Relaxed surfaces of GePt2 (I4/mmm)

Miller indices refer to the conventional cell with roughly a = 4.0 Å, c = 6.1 Å. A slab's termination, or an adsorbate's site, needn't be the most stable one. Unless it was free, the lattice is the bulk crystal's, which may come from another functional.

A (001) slab (6 Ge and 12 Pt atoms), relaxed in RPBE:
18
Lattice="5.6897 0 0 0 5.6897 0 0 0 23.8952" pbc="T T F"
Ge 0 0 7.349
Pt 1.464 1.464 8.755
Pt 4.225 1.464 8.755
Pt 1.464 4.225 8.755
Pt 4.225 4.225 8.755
Ge 2.845 0 10.314
Ge 0 2.845 10.31
Pt 1.422 1.422 11.948
Pt 4.268 1.422 11.948
Pt 1.422 4.267 11.948
Pt 4.268 4.267 11.948
Ge 0 0 13.585
Ge 2.845 2.845 13.581
Pt 1.464 1.381 15.14
Pt 4.225 1.381 15.14
Pt 1.464 4.309 15.14
Pt 4.225 4.309 15.14
Ge 0 2.845 16.547

A (001) slab with H added as an adsorbate (12 Ge, 1 H and 24 Pt atoms), relaxed in RPBE with the first 22 atoms held:
37
Lattice="5.6897 5.6897 0 -5.6897 5.6897 0 0 0 23.8952" pbc="T T F"
Ge 0 0 6.099
Ge 0 5.69 6.099
Pt -1.464 1.464 7.505
Pt 1.464 1.464 7.505
Pt -4.225 4.225 7.505
Pt -1.464 4.225 7.505
Pt 1.464 4.225 7.505
Pt 4.225 4.225 7.505
Pt -1.464 7.154 7.505
Pt 1.464 7.154 7.505
Ge 0 2.845 9.06
Ge -2.845 5.69 9.064
Ge 2.845 5.69 9.064
Ge 0 8.535 9.06
Pt -1.422 1.422 10.698
Pt 1.422 1.422 10.698
Pt -4.268 4.267 10.698
Pt -1.422 4.267 10.698
Pt 1.422 4.267 10.698
Pt 4.268 4.267 10.698
Pt -1.422 7.112 10.698
Pt 1.422 7.112 10.698
Ge 2.845 2.853 12.335
Ge 0.008 5.69 12.34
Ge 5.681 5.69 12.34
Ge 2.845 8.526 12.335
Pt -4.238 4.296 13.917
Pt -1.452 4.296 13.917
Pt 1.454 4.298 13.894
Pt 4.235 4.298 13.894
Pt -4.238 7.083 13.917
Pt -1.452 7.083 13.917
Pt 1.454 7.081 13.894
Pt 4.235 7.081 13.894
H -2.845 5.69 14.246
Ge 0 2.845 15.348
Ge 0 8.535 15.348

A (001) slab with H added as an adsorbate (12 Ge, 1 H and 24 Pt atoms), relaxed in RPBE with the first 22 atoms held:
37
Lattice="5.6897 5.6897 0 -5.6897 5.6897 0 0 0 23.8952" pbc="T T F"
Ge 0 0 6.099
Ge 0 5.69 6.099
Pt -1.464 1.464 7.505
Pt 1.464 1.464 7.505
Pt -4.225 4.225 7.505
Pt -1.464 4.225 7.505
Pt 1.464 4.225 7.505
Pt 4.225 4.225 7.505
Pt -1.464 7.154 7.505
Pt 1.464 7.154 7.505
Ge 0 2.845 9.06
Ge -2.845 5.69 9.064
Ge 2.845 5.69 9.064
Ge 0 8.535 9.06
Pt -1.422 1.422 10.698
Pt 1.422 1.422 10.698
Pt -4.268 4.267 10.698
Pt -1.422 4.267 10.698
Pt 1.422 4.267 10.698
Pt 4.268 4.267 10.698
Pt -1.422 7.112 10.698
Pt 1.422 7.112 10.698
Ge 0 0.049 12.347
Ge -2.796 2.845 12.344
Ge 2.795 2.845 12.345
Ge 0 5.641 12.347
Pt -4.233 4.302 13.845
Pt 4.231 4.304 13.845
Pt -1.456 7.078 13.845
Pt 1.457 7.077 13.847
Pt -1.494 4.338 13.969
Pt 1.493 4.337 13.969
Pt -4.194 7.041 13.97
Pt 4.196 7.044 13.968
Ge 0 2.844 15.249
Ge -0.002 8.537 15.285
H 0.001 2.843 16.806

A (001) slab with S added as an adsorbate (12 Ge, 24 Pt and 1 S atoms), relaxed in RPBE with the first 22 atoms held:
37
Lattice="5.6897 5.6897 0 -5.6897 5.6897 0 0 0 23.8952" pbc="T T F"
Ge 0 0 6.099
Ge 0 5.69 6.099
Pt -1.464 1.464 7.505
Pt 1.464 1.464 7.505
Pt -4.225 4.225 7.505
Pt -1.464 4.225 7.505
Pt 1.464 4.225 7.505
Pt 4.225 4.225 7.505
Pt -1.464 7.154 7.505
Pt 1.464 7.154 7.505
Ge 0 2.845 9.06
Ge -2.845 5.69 9.064
Ge 2.845 5.69 9.064
Ge 0 8.535 9.06
Pt -1.422 1.422 10.698
Pt 1.422 1.422 10.698
Pt -4.268 4.267 10.698
Pt -1.422 4.267 10.698
Pt 1.422 4.267 10.698
Pt 4.268 4.267 10.698
Pt -1.422 7.112 10.698
Pt 1.422 7.112 10.698
Ge 2.845 2.87 12.316
Ge 0.027 5.69 12.319
Ge 5.662 5.69 12.319
Ge 2.845 8.509 12.316
Pt 1.445 4.288 13.903
Pt 4.244 4.289 13.904
Pt 1.445 7.091 13.904
Pt 4.244 7.091 13.904
Pt -4.264 4.27 13.958
Pt -1.426 4.27 13.958
Pt -4.264 7.109 13.958
Pt -1.426 7.109 13.959
S -2.845 5.69 15.22
Ge 0 2.845 15.468
Ge 0 8.535 15.468
